Relaxed structures from a DFT study of these cases:
- a 2-atom W cluster on bare CoSi2(111), ending in a Si-Co-Si trilayer
- a single W adatom on bare CoSi2(111), ending in a Si-Co-Si trilayer
- a 3-atom W cluster on bare CoSi2(111), ending in a Si-Co-Si trilayer
- a 4-atom W cluster on bare CoSi2(111), ending in a Si-Co-Si trilayer
- a 5-atom W cluster on bare CoSi2(111), ending in a Si-Co-Si trilayer
- a 6-atom W cluster on bare CoSi2(111), ending in a Si-Co-Si trilayer

They can include metastable forms and reference structures, such as a clean host or a free molecule. Learned potentials proposed many of the starting structures, and made any amorphous part.

A slab (Co27Si54W4, net moment 3.2 μB), relaxed in r2SCAN+rVV10 with the first 27 atoms held:
85
Lattice="11.2586 0 0 -5.6293 9.7502 0 0 0 26.1" pbc="T T F"
Si 0 0 2
Si 3.753 0 2
Si 7.506 0 2
Si -1.876 3.25 2
Si 1.876 3.25 2
Si 5.629 3.25 2
Si -3.753 6.5 2
Si 0 6.5 2
Si 3.753 6.5 2
Co 0 2.167 2.766
Co 3.753 2.167 2.766
Co 7.506 2.167 2.766
Co -1.876 5.417 2.766
Co 1.876 5.417 2.766
Co 5.629 5.417 2.766
Co -3.753 8.667 2.766
Co 0 8.667 2.766
Co 3.753 8.667 2.766
Si 1.876 1.083 3.532
Si 5.629 1.083 3.532
Si 9.382 1.083 3.532
Si 0 4.333 3.532
Si 3.753 4.333 3.532
Si 7.506 4.333 3.532
Si -1.876 7.584 3.532
Si 1.876 7.584 3.532
Si 5.629 7.584 3.532
Si 0 2.144 5.026
Si 3.751 2.166 5.023
Si 7.508 2.165 5.023
Si -1.883 5.412 5.024
Si 1.884 5.412 5.024
Si 5.63 5.418 5.023
Si -3.772 8.678 5.026
Si 0 8.675 5.024
Si 3.772 8.678 5.026
Co 1.888 1.09 5.863
Co 5.63 1.079 5.872
Co 9.371 1.09 5.863
Co 0 4.312 5.85
Co 3.749 4.335 5.871
Co 7.51 4.335 5.871
Co -1.894 7.594 5.85
Co 1.894 7.594 5.85
Co 5.63 7.57 5.863
Si 0 6.5 6.472
Si 0 0 6.654
Si -1.864 3.24 6.67
Si 1.864 3.24 6.67
Si 5.629 3.25 6.66
Si -3.755 6.516 6.67
Si 3.755 6.516 6.67
Si -1.891 9.744 6.67
Si 1.891 9.744 6.67
Si 1.889 1.09 8.143
Si 5.63 1.129 8.059
Si 9.37 1.09 8.143
Si 0 4.264 8.12
Si 3.793 4.31 8.059
Si 7.466 4.31 8.059
Si -1.937 7.618 8.121
Si 1.937 7.618 8.12
Si 5.629 7.569 8.143
Co 0 6.5 8.712
Co 0 0 8.947
Co 3.752 0 9.055
Co 7.507 0 9.054
Co -1.875 3.249 9.054
Co 1.876 3.249 9.054
Co 5.629 3.25 9.086
Co -3.753 6.501 9.055
Co 3.753 6.501 9.054
Si 0 2.123 9.549
Si -3.79 8.688 9.55
Si 3.791 8.688 9.55
Si -1.63 5.559 9.727
Si 1.63 5.559 9.727
Si 0 8.382 9.727
Si 3.48 2.009 10.064
Si 7.78 2.008 10.064
Si 5.629 5.732 10.064
W 5.63 0.883 10.485
W 3.58 4.433 10.485
W 7.679 4.433 10.485
W 5.629 3.25 11.505

A slab (Co27Si54W4), relaxed in r2SCAN+rVV10 with the first 27 atoms held:
85
Lattice="11.2586 0 0 -5.6293 9.7502 0 0 0 26.1" pbc="T T F"
Si 0 0 2
Si 3.753 0 2
Si 7.506 0 2
Si -1.876 3.25 2
Si 1.876 3.25 2
Si 5.629 3.25 2
Si -3.753 6.5 2
Si 0 6.5 2
Si 3.753 6.5 2
Co 0 2.167 2.766
Co 3.753 2.167 2.766
Co 7.506 2.167 2.766
Co -1.876 5.417 2.766
Co 1.876 5.417 2.766
Co 5.629 5.417 2.766
Co -3.753 8.667 2.766
Co 0 8.667 2.766
Co 3.753 8.667 2.766
Si 1.876 1.083 3.532
Si 5.629 1.083 3.532
Si 9.382 1.083 3.532
Si 0 4.333 3.532
Si 3.753 4.333 3.532
Si 7.506 4.333 3.532
Si -1.876 7.584 3.532
Si 1.876 7.584 3.532
Si 5.629 7.584 3.532
Si -0.018 2.168 5.027
Si 3.754 2.166 5.021
Si 7.526 2.169 5.027
Si -1.875 5.416 5.024
Si 1.866 5.432 5.027
Si 5.642 5.432 5.027
Si -3.76 8.648 5.027
Si 0.008 8.648 5.027
Si 3.754 8.666 5.029
Co 1.864 1.075 5.824
Co 5.644 1.075 5.824
Co 3.754 4.349 5.824
Co 9.383 1.09 5.889
Co -0.018 4.344 5.851
Co 7.526 4.344 5.851
Co -1.876 7.56 5.851
Co 1.871 7.58 5.889
Co 5.635 7.58 5.889
Si 1.85 3.265 6.594
Si 5.658 3.265 6.594
Si -1.876 9.718 6.594
Si -1.876 3.25 6.689
Si -3.752 6.5 6.689
Si 0 6.499 6.689
Si 3.753 6.545 6.672
Si 1.917 9.727 6.672
Si 5.59 9.727 6.672
Si 1.75 1.008 8.014
Si 5.758 1.009 8.014
Si 3.755 4.48 8.014
Si 9.383 1.059 8.198
Si 0.001 4.333 8.152
Si 7.507 4.333 8.152
Si -1.875 7.582 8.152
Si 1.898 7.595 8.198
Si 5.61 7.595 8.198
Si 3.755 2.166 8.757
Co 1.855 3.262 8.928
Co 5.653 3.263 8.928
Co -1.876 9.723 8.928
Co 9.384 3.242 9
Co 0.008 6.503 9
Co 7.501 6.503 9
Co 0.024 0.012 9.062
Co 7.484 0.013 9.062
Co 3.754 6.473 9.062
Si -1.876 5.416 9.552
Si 3.754 8.666 9.609
Si -0.05 2.2 9.772
Si 7.556 2.201 9.77
Si 1.822 5.443 9.772
Si 5.685 5.442 9.77
Si -3.747 8.605 9.77
Si -0.005 8.606 9.77
W 2.278 1.314 10.563
W 5.228 1.315 10.564
W 3.753 3.87 10.563
W 3.752 2.167 12.35

A slab (Co27Si54W4, net moment 2.6 μB), relaxed in r2SCAN+rVV10 with the first 27 atoms held:
85
Lattice="11.2586 0 0 -5.6293 9.7502 0 0 0 26.1" pbc="T T F"
Si 0 0 2
Si 3.753 0 2
Si 7.506 0 2
Si -1.876 3.25 2
Si 1.876 3.25 2
Si 5.629 3.25 2
Si -3.753 6.5 2
Si 0 6.5 2
Si 3.753 6.5 2
Co 0 2.167 2.766
Co 3.753 2.167 2.766
Co 7.506 2.167 2.766
Co -1.876 5.417 2.766
Co 1.876 5.417 2.766
Co 5.629 5.417 2.766
Co -3.753 8.667 2.766
Co 0 8.667 2.766
Co 3.753 8.667 2.766
Si 1.876 1.083 3.532
Si 5.629 1.083 3.532
Si 9.382 1.083 3.532
Si 0 4.333 3.532
Si 3.753 4.333 3.532
Si 7.506 4.333 3.532
Si -1.876 7.584 3.532
Si 1.876 7.584 3.532
Si 5.629 7.584 3.532
Si 0.032 2.185 5.028
Si 3.721 2.185 5.027
Si 7.506 2.171 5.017
Si -1.875 5.416 5.03
Si 1.877 5.379 5.027
Si 5.628 5.416 5.029
Si -3.753 8.668 5.03
Si -0.004 8.664 5.016
Si 3.758 8.665 5.017
Co 5.605 1.097 5.835
Co 9.408 1.097 5.835
Co 1.877 7.555 5.835
Co 1.877 1.08 5.883
Co -0.002 4.335 5.883
Co 3.756 4.335 5.883
Co 7.506 4.313 5.852
Co -1.859 7.593 5.852
Co 5.613 7.593 5.853
Si 7.506 0 6.533
Si -3.753 6.5 6.602
Si 1.877 3.25 6.713
Si -1.871 3.267 6.69
Si 5.625 3.267 6.689
Si -0.012 6.487 6.689
Si 3.766 6.488 6.69
Si -5.611 9.746 6.69
Si -1.893 9.746 6.689
Si 5.56 1.124 8.042
Si 9.456 1.125 8.044
Si 1.877 7.503 8.042
Si 7.507 4.34 8.11
Si -1.882 7.58 8.109
Si 5.636 7.58 8.11
Si 1.878 1.088 8.191
Si 0.005 4.332 8.191
Si 3.75 4.332 8.191
Co 7.508 0.002 8.78
Co -3.752 6.5 8.887
Co 1.878 3.25 9.035
Co 0.011 0.011 9.062
Co 3.744 0.011 9.062
Co -1.861 3.253 9.062
Co 5.615 3.252 9.062
Co 0.005 6.487 9.062
Co 3.749 6.487 9.062
Si -1.919 5.442 9.547
Si 5.673 5.441 9.547
Si -3.751 8.616 9.547
Si 0.027 2.182 9.771
Si 3.727 2.182 9.773
Si 1.876 5.387 9.771
Si 7.507 2.729 9.995
Si -0.491 8.383 9.998
Si 4.245 8.383 10.001
W 5.985 0.876 10.524
W 9.027 0.876 10.527
W 1.876 7.994 10.523
W 1.875 9.747 12.294

A slab (Co27Si54W4, net moment 2.7 μB), relaxed in RPBE with the first 27 atoms held:
85
Lattice="11.2586 0 0 -5.6293 9.7502 0 0 0 26.1" pbc="T T F"
Si 0 0 2
Si 3.753 0 2
Si 7.506 0 2
Si -1.876 3.25 2
Si 1.876 3.25 2
Si 5.629 3.25 2
Si -3.753 6.5 2
Si 0 6.5 2
Si 3.753 6.5 2
Co 0 2.167 2.766
Co 3.753 2.167 2.766
Co 7.506 2.167 2.766
Co -1.876 5.417 2.766
Co 1.876 5.417 2.766
Co 5.629 5.417 2.766
Co -3.753 8.667 2.766
Co 0 8.667 2.766
Co 3.753 8.667 2.766
Si 1.876 1.083 3.532
Si 5.629 1.083 3.532
Si 9.382 1.083 3.532
Si 0 4.333 3.532
Si 3.753 4.333 3.532
Si 7.506 4.333 3.532
Si -1.876 7.584 3.532
Si 1.876 7.584 3.532
Si 5.629 7.584 3.532
Si 0 2.14 5.051
Si 3.752 2.167 5.059
Si 7.506 2.167 5.059
Si -1.884 5.412 5.058
Si 1.884 5.412 5.058
Si 5.629 5.417 5.059
Si -3.776 8.68 5.051
Si 0 8.676 5.059
Si 3.776 8.68 5.051
Co 1.887 1.089 5.931
Co 9.372 1.089 5.931
Co 0 4.302 5.911
Co -1.904 7.599 5.911
Co 1.904 7.599 5.911
Co 5.629 7.572 5.931
Co 5.629 1.08 5.956
Co 3.75 4.335 5.956
Co 7.509 4.335 5.956
Si 0 6.5 6.562
Si 0 0 6.765
Si -1.868 3.24 6.777
Si 1.868 3.24 6.777
Si 5.629 3.25 6.783
Si -3.757 6.513 6.777
Si 3.757 6.513 6.777
Si -1.89 9.748 6.777
Si 1.89 9.748 6.777
Si 5.629 1.125 8.2
Si 0 4.262 8.225
Si 3.789 4.313 8.2
Si 7.47 4.313 8.2
Si -1.939 7.619 8.225
Si 1.939 7.619 8.225
Si 1.892 1.093 8.253
Si 9.366 1.093 8.253
Si 5.629 7.565 8.254
Co 0 6.5 8.826
Co 0 0 9.103
Co 3.749 0.002 9.209
Co 7.509 0.002 9.208
Co 1.876 3.246 9.209
Co 9.382 3.246 9.209
Co 3.756 6.503 9.209
Co 7.502 6.503 9.209
Co 5.629 3.25 9.258
Si 0 2.123 9.737
Si -3.791 8.689 9.737
Si 3.791 8.689 9.737
Si -1.615 5.568 9.912
Si 1.614 5.568 9.912
Si 0 8.364 9.912
Si 3.461 1.998 10.29
Si 7.797 1.998 10.29
Si 5.629 5.753 10.291
W 5.629 0.876 10.684
W 3.573 4.437 10.684
W 7.685 4.437 10.684
W 5.629 3.25 11.734

A slab (Co27Si54W4), relaxed in RPBE with the first 27 atoms held:
85
Lattice="11.2586 0 0 -5.6293 9.7502 0 0 0 26.1" pbc="T T F"
Si 0 0 2
Si 3.753 0 2
Si 7.506 0 2
Si -1.876 3.25 2
Si 1.876 3.25 2
Si 5.629 3.25 2
Si -3.753 6.5 2
Si 0 6.5 2
Si 3.753 6.5 2
Co 0 2.167 2.766
Co 3.753 2.167 2.766
Co 7.506 2.167 2.766
Co -1.876 5.417 2.766
Co 1.876 5.417 2.766
Co 5.629 5.417 2.766
Co -3.753 8.667 2.766
Co 0 8.667 2.766
Co 3.753 8.667 2.766
Si 1.876 1.083 3.532
Si 5.629 1.083 3.532
Si 9.382 1.083 3.532
Si 0 4.333 3.532
Si 3.753 4.333 3.532
Si 7.506 4.333 3.532
Si -1.876 7.584 3.532
Si 1.876 7.584 3.532
Si 5.629 7.584 3.532
Si -1.876 5.417 5.039
Si -0.019 2.173 5.058
Si 3.753 2.167 5.064
Si 7.525 2.173 5.058
Si 1.861 5.43 5.058
Si 5.644 5.43 5.058
Si -3.757 8.647 5.058
Si 0.004 8.647 5.058
Si 3.753 8.667 5.059
Co 1.86 1.074 5.903
Co 5.646 1.074 5.903
Co -0.026 4.348 5.919
Co 7.531 4.348 5.918
Co 3.753 4.353 5.903
Co -1.877 7.554 5.918
Co 9.382 1.091 5.965
Co 1.87 7.58 5.965
Co 5.636 7.58 5.965
Si 1.845 3.268 6.711
Si 5.661 3.268 6.711
Si -1.877 9.714 6.711
Si -1.877 3.251 6.81
Si -3.752 6.5 6.81
Si -0.001 6.5 6.81
Si 3.753 6.549 6.784
Si 1.918 9.726 6.784
Si 5.587 9.726 6.784
Si 1.751 1.011 8.141
Si 5.755 1.011 8.141
Si 3.753 4.479 8.141
Si 9.382 1.058 8.318
Si -0.009 4.338 8.26
Si 7.515 4.338 8.26
Si -1.877 7.573 8.26
Si 1.898 7.596 8.318
Si 5.607 7.596 8.318
Si 3.753 2.167 8.938
Co 1.835 3.274 9.09
Co 5.67 3.274 9.09
Co -1.877 9.703 9.09
Co 0.023 0.014 9.239
Co 7.482 0.014 9.239
Co 9.382 3.237 9.168
Co 0.011 6.506 9.168
Co 3.753 6.473 9.239
Co 7.495 6.506 9.168
Si -1.877 5.417 9.756
Si 3.753 8.667 9.806
Si -0.061 2.207 9.993
Si 7.566 2.207 9.993
Si 1.812 5.449 9.993
Si 5.694 5.449 9.993
Si -3.749 8.595 9.993
Si -0.004 8.595 9.993
W 2.268 1.31 10.765
W 5.237 1.31 10.765
W 3.753 3.881 10.765
W 3.752 2.167 12.579

A slab (Co27Si54W5), relaxed in r2SCAN+rVV10 with the first 27 atoms held:
86
Lattice="11.2586 0 0 -5.6293 9.7502 0 0 0 26.1" pbc="T T F"
Si 0 0 2
Si 3.753 0 2
Si 7.506 0 2
Si -1.876 3.25 2
Si 1.876 3.25 2
Si 5.629 3.25 2
Si -3.753 6.5 2
Si 0 6.5 2
Si 3.753 6.5 2
Co 0 2.167 2.766
Co 3.753 2.167 2.766
Co 7.506 2.167 2.766
Co -1.876 5.417 2.766
Co 1.876 5.417 2.766
Co 5.629 5.417 2.766
Co -3.753 8.667 2.766
Co 0 8.667 2.766
Co 3.753 8.667 2.766
Si 1.876 1.083 3.532
Si 5.629 1.083 3.532
Si 9.382 1.083 3.532
Si 0 4.333 3.532
Si 3.753 4.333 3.532
Si 7.506 4.333 3.532
Si -1.876 7.584 3.532
Si 1.876 7.584 3.532
Si 5.629 7.584 3.532
Si -0.015 2.164 5.025
Si 3.736 2.19 5.038
Si 7.518 2.187 5.034
Si -1.889 5.386 5.041
Si 1.886 5.394 5.037
Si 5.627 5.42 5.043
Si -3.789 8.675 5.043
Si 0.002 8.668 5.041
Si 3.773 8.672 5.034
Co 1.842 1.105 5.835
Co 5.625 1.118 5.822
Co 9.392 1.094 5.843
Co -0.004 4.302 5.835
Co -1.914 7.568 5.81
Co 1.901 7.569 5.823
Co 3.746 4.335 5.909
Co 7.503 4.338 5.904
Co 5.625 7.586 5.906
Si 3.714 0.019 6.531
Si -0.013 6.471 6.532
Si 7.514 0.015 6.564
Si 11.242 0.006 6.664
Si 9.37 3.248 6.666
Si 1.87 3.256 6.664
Si 5.62 3.296 6.672
Si 3.777 6.483 6.674
Si 7.464 6.485 6.676
Si 5.639 1.213 8.028
Si -1.968 7.536 8.017
Si 1.987 7.536 8.031
Si 1.839 1.081 8.111
Si 9.374 1.082 8.135
Si -0.022 4.307 8.111
Si 3.766 4.345 8.209
Si 7.488 4.334 8.217
Si 5.616 7.575 8.217
Co 3.73 0.032 8.837
Co 0.008 6.474 8.836
Si -0.006 8.671 8.839
Co 7.51 0.009 8.87
Co 11.238 0.006 8.99
Co 1.859 3.245 8.996
Co 9.368 3.24 8.991
Co 5.622 3.218 9.082
Co -3.695 6.544 9.071
Co 3.712 6.522 9.088
Si -0.025 2.167 9.553
Si 5.638 5.43 9.6
Si -1.888 5.334 9.738
Si -3.836 8.719 9.74
Si 7.553 2.169 9.756
Si 3.704 2.251 9.767
Si 1.91 5.343 9.766
Si 3.764 8.726 9.753
W 5.539 0.637 10.594
W 1.428 7.735 10.6
W -1.505 7.804 10.621
W 3.218 0.334 11.318
W 0.009 5.873 11.318

A slab (Co27Si54W5, net moment 1.1 μB), relaxed in r2SCAN+rVV10 with the first 27 atoms held:
86
Lattice="11.2586 0 0 -5.6293 9.7502 0 0 0 26.1" pbc="T T F"
Si 0 0 2
Si 3.753 0 2
Si 7.506 0 2
Si -1.876 3.25 2
Si 1.876 3.25 2
Si 5.629 3.25 2
Si -3.753 6.5 2
Si 0 6.5 2
Si 3.753 6.5 2
Co 0 2.167 2.766
Co 3.753 2.167 2.766
Co 7.506 2.167 2.766
Co -1.876 5.417 2.766
Co 1.876 5.417 2.766
Co 5.629 5.417 2.766
Co -3.753 8.667 2.766
Co 0 8.667 2.766
Co 3.753 8.667 2.766
Si 1.876 1.083 3.532
Si 5.629 1.083 3.532
Si 9.382 1.083 3.532
Si 0 4.333 3.532
Si 3.753 4.333 3.532
Si 7.506 4.333 3.532
Si -1.876 7.584 3.532
Si 1.876 7.584 3.532
Si 5.629 7.584 3.532
Si -0.001 2.177 5.032
Si 3.743 2.177 5.03
Si 7.5 2.173 5.048
Si -1.873 5.425 5.031
Si 1.871 5.416 5.036
Si 5.619 5.425 5.03
Si -3.757 8.668 5.032
Si 0.002 8.663 5.032
Si 3.74 8.664 5.031
Co 5.608 1.081 5.841
Co 9.389 1.08 5.84
Co 7.5 4.354 5.835
Co 1.87 1.085 5.863
Co -0.015 4.335 5.863
Co 3.757 4.335 5.86
Co -1.876 7.59 5.859
Co 1.87 7.582 5.864
Co 5.615 7.591 5.856
Si 7.496 0.016 6.604
Si 5.634 3.25 6.616
Si 9.361 3.246 6.614
Si 7.497 6.494 6.634
Si 3.756 0.012 6.656
Si 11.236 0.011 6.654
Si 1.868 3.288 6.653
Si 0.002 6.492 6.662
Si 3.732 6.492 6.662
Si 1.866 1.154 8.04
Si 5.599 1.068 8.124
Si 9.403 1.07 8.122
Si 3.73 4.352 8.15
Si 7.505 4.358 8.108
Si -1.862 7.598 8.056
Si 1.87 7.562 8.146
Si 5.602 7.597 8.053
Si 0.012 4.353 8.152
Co 7.499 0.017 8.892
Co 5.638 3.241 8.918
Co 9.363 3.236 8.917
Co 0.011 0.038 9.038
Co 3.724 0.043 9.043
Co 1.869 3.273 9.014
Co -3.761 6.53 8.996
Co -0.03 6.505 9.03
Co 3.764 6.504 9.025
Si 7.495 2.159 9.466
Si 1.869 5.433 9.54
Si -3.764 8.648 9.559
Si 0.136 8.742 9.717
Si 3.595 8.736 9.715
Si -0.121 2.291 9.758
Si 3.864 2.304 9.767
Si -1.899 5.232 9.783
Si 5.625 5.233 9.785
W 1.878 1.099 10.525
W -1.835 7.547 10.615
W 5.57 7.546 10.609
W 7.504 6.135 11.566
W -3.767 8.448 12.085

A slab (Co27Si54W5, net moment 1 μB), relaxed in r2SCAN+rVV10 with the first 27 atoms held:
86
Lattice="11.2586 0 0 -5.6293 9.7502 0 0 0 26.1" pbc="T T F"
Si 0 0 2
Si 3.753 0 2
Si 7.506 0 2
Si -1.876 3.25 2
Si 1.876 3.25 2
Si 5.629 3.25 2
Si -3.753 6.5 2
Si 0 6.5 2
Si 3.753 6.5 2
Co 0 2.167 2.766
Co 3.753 2.167 2.766
Co 7.506 2.167 2.766
Co -1.876 5.417 2.766
Co 1.876 5.417 2.766
Co 5.629 5.417 2.766
Co -3.753 8.667 2.766
Co 0 8.667 2.766
Co 3.753 8.667 2.766
Si 1.876 1.083 3.532
Si 5.629 1.083 3.532
Si 9.382 1.083 3.532
Si 0 4.333 3.532
Si 3.753 4.333 3.532
Si 7.506 4.333 3.532
Si -1.876 7.584 3.532
Si 1.876 7.584 3.532
Si 5.629 7.584 3.532
Si -0.067 2.207 5.034
Si 3.758 2.173 5.032
Si 7.521 2.192 5.036
Si -1.914 5.397 5.002
Si 5.657 5.423 5.036
Si 1.873 5.454 5.029
Si -3.753 8.589 5.033
Si 0.025 8.65 5.029
Si 3.762 8.676 5.045
Co 1.804 1.044 5.758
Co 5.647 1.081 5.827
Co 3.756 4.358 5.828
Co 9.372 1.111 5.894
Co 7.518 4.345 5.899
Co -0.041 4.399 5.859
Co -1.845 7.52 5.861
Co 1.893 7.599 5.909
Co 5.643 7.568 5.894
Si 1.842 3.245 6.421
Si -1.905 9.736 6.415
Si 5.643 3.265 6.637
Si 7.524 0.009 6.666
Si 9.366 3.264 6.726
Si 0.055 6.537 6.704
Si 3.76 6.525 6.668
Si 7.499 6.489 6.726
Si 5.55 9.713 6.657
Si 1.717 0.992 8.015
Si 5.699 1.03 8.054
Si -0.055 4.423 8.082
Si 3.741 4.424 8.052
Si -1.827 7.486 8.082
Si 9.353 1.136 8.194
Si 7.531 4.351 8.215
Si 5.657 7.536 8.195
Si 1.883 7.591 8.183
Co 1.788 3.15 8.628
Co -2.008 9.724 8.624
Si 3.755 2.169 8.911
Co 5.621 3.25 8.973
Co 5.572 9.721 9.026
Co 7.492 0.069 9.059
Co -1.83 3.313 9.116
Co -3.68 6.515 9.118
Co 3.799 6.463 9.057
Co 0.066 6.543 9.277
Si 3.713 8.651 9.555
Si 7.508 2.244 9.669
Si 5.689 5.389 9.669
Si -0.124 2.001 9.84
Si -1.859 5.432 9.888
Si -3.971 8.645 9.852
W 0.632 4.246 10.446
Si 2.069 6.305 10.43
W -1.643 8.179 10.441
Si 0.861 8.398 10.43
W 5.064 0.734 10.521
W 3.164 4.03 10.517
W 2.289 1.318 10.582

A slab (Co27Si54W5), relaxed in r2SCAN+rVV10 with the first 27 atoms held:
86
Lattice="11.2586 0 0 -5.6293 9.7502 0 0 0 26.1" pbc="T T F"
Si 0 0 2
Si 3.753 0 2
Si 7.506 0 2
Si -1.876 3.25 2
Si 1.876 3.25 2
Si 5.629 3.25 2
Si -3.753 6.5 2
Si 0 6.5 2
Si 3.753 6.5 2
Co 0 2.167 2.766
Co 3.753 2.167 2.766
Co 7.506 2.167 2.766
Co -1.876 5.417 2.766
Co 1.876 5.417 2.766
Co 5.629 5.417 2.766
Co -3.753 8.667 2.766
Co 0 8.667 2.766
Co 3.753 8.667 2.766
Si 1.876 1.083 3.532
Si 5.629 1.083 3.532
Si 9.382 1.083 3.532
Si 0 4.333 3.532
Si 3.753 4.333 3.532
Si 7.506 4.333 3.532
Si -1.876 7.584 3.532
Si 1.876 7.584 3.532
Si 5.629 7.584 3.532
Si -0.002 2.168 5.035
Si 3.788 2.174 5.034
Si 7.484 2.171 5.026
Si -1.891 5.434 5.026
Si 1.893 5.438 5.029
Si 5.641 5.41 5.007
Si -3.742 8.632 5.034
Si 3.742 8.641 5.029
Si 0.002 8.666 5.037
Co 1.912 1.062 5.81
Co 9.354 1.065 5.821
Co 7.49 4.342 5.843
Co 0.002 4.367 5.821
Co 3.786 4.354 5.837
Co 5.628 7.545 5.837
Co 5.629 1.083 5.908
Co -1.876 7.583 5.908
Co 1.885 7.579 5.912
Si 1.91 3.264 6.54
Si 5.634 9.714 6.54
Si 9.366 3.259 6.57
Si 5.638 3.248 6.674
Si -3.747 6.493 6.674
Si 0.006 6.54 6.678
Si 3.753 6.5 6.681
Si -1.841 9.73 6.681
Si 1.844 9.725 6.678
Si 1.965 1.032 8.015
Si 9.267 1.027 8.029
Si -0.009 4.461 8.029
Si 3.789 4.327 8.108
Si 7.514 4.329 8.128
Si 5.653 7.555 8.108
Si 5.64 1.071 8.215
Si -1.861 7.58 8.215
Si 1.863 7.591 8.21
Si 0.004 2.164 8.824
Co 1.894 3.28 8.84
Co 5.612 9.72 8.84
Co 9.377 3.253 8.867
Co 5.65 3.25 8.992
Co -3.743 6.482 8.992
Co 3.767 6.492 9.005
Co 3.687 0.038 9.072
Co 7.54 0.017 9.084
Co 0.002 6.462 9.084
Si 5.645 5.408 9.553
Si -0.015 8.675 9.599
Si 3.833 2.215 9.741
Si -3.754 8.574 9.741
Si 7.487 2.218 9.754
Si -1.93 5.407 9.754
Si 1.918 5.492 9.77
Si 3.708 8.593 9.77
W 9.835 1.249 10.602
W 1.499 1.301 10.62
W 0.082 3.858 10.602
W 2.406 3.575 11.32
W 5.612 9.128 11.319

A slab (Co27Si54W5, net moment 0.6 μB), relaxed in r2SCAN+rVV10 with the first 27 atoms held:
86
Lattice="11.2586 0 0 -5.6293 9.7502 0 0 0 26.1" pbc="T T F"
Si 0 0 2
Si 3.753 0 2
Si 7.506 0 2
Si -1.876 3.25 2
Si 1.876 3.25 2
Si 5.629 3.25 2
Si -3.753 6.5 2
Si 0 6.5 2
Si 3.753 6.5 2
Co 0 2.167 2.766
Co 3.753 2.167 2.766
Co 7.506 2.167 2.766
Co -1.876 5.417 2.766
Co 1.876 5.417 2.766
Co 5.629 5.417 2.766
Co -3.753 8.667 2.766
Co 0 8.667 2.766
Co 3.753 8.667 2.766
Si 1.876 1.083 3.532
Si 5.629 1.083 3.532
Si 9.382 1.083 3.532
Si 0 4.333 3.532
Si 3.753 4.333 3.532
Si 7.506 4.333 3.532
Si -1.876 7.584 3.532
Si 1.876 7.584 3.532
Si 5.629 7.584 3.532
Si -0.002 2.161 5.024
Si 3.754 2.159 5.027
Si 7.5 2.155 5.028
Si -1.881 5.43 5.027
Si 1.877 5.415 5.032
Si 5.618 5.429 5.024
Si -3.753 8.656 5.021
Si -0.014 8.673 5.031
Si 3.757 8.664 5.034
Co 1.873 1.066 5.845
Co -0.006 4.338 5.832
Co 7.491 4.341 5.834
Co 1.872 7.584 5.832
Co 5.626 1.083 5.878
Co 9.387 1.081 5.857
Co 3.758 4.334 5.862
Co -1.886 7.585 5.879
Co 5.644 7.586 5.881
Si 9.374 3.248 6.612
Si 1.878 3.26 6.617
Si 0.01 6.51 6.631
Si 3.748 6.503 6.615
Si 1.875 9.746 6.649
Si 5.606 3.228 6.661
Si -3.747 6.508 6.663
Si -1.849 9.742 6.68
Si 5.606 9.745 6.673
Si 1.917 1.059 8.019
Si 7.43 4.308 8.002
Si 9.37 1.091 8.125
Si -0.001 4.34 8.079
Si 3.744 4.284 8.147
Si 1.877 7.594 8.114
Si 5.608 1.087 8.174
Si -1.867 7.616 8.155
Si 5.651 7.596 8.164
Co 9.317 3.287 8.937
Co 3.744 6.493 8.898
Co 1.839 3.213 8.953
Co 0.033 6.515 8.981
Co 7.522 6.458 9.029
Co 1.882 9.749 8.961
Co 0.007 0.021 9.051
Co 3.75 0.001 9.076
Co 5.624 3.237 9.052
Si 3.743 8.647 9.521
Si 0.033 8.674 9.594
Si -0.209 2.241 9.718
Si 1.924 5.391 9.659
Si -1.736 5.525 9.717
Si 5.473 5.487 9.75
Si -3.744 8.495 9.775
Si 7.495 1.974 9.852
Si 3.885 2.245 9.876
W 1.829 1.095 10.44
W 7.537 4.337 10.431
W 1.276 3.557 11.343
W 0.106 5.701 11.408
W -1.271 3.716 11.456
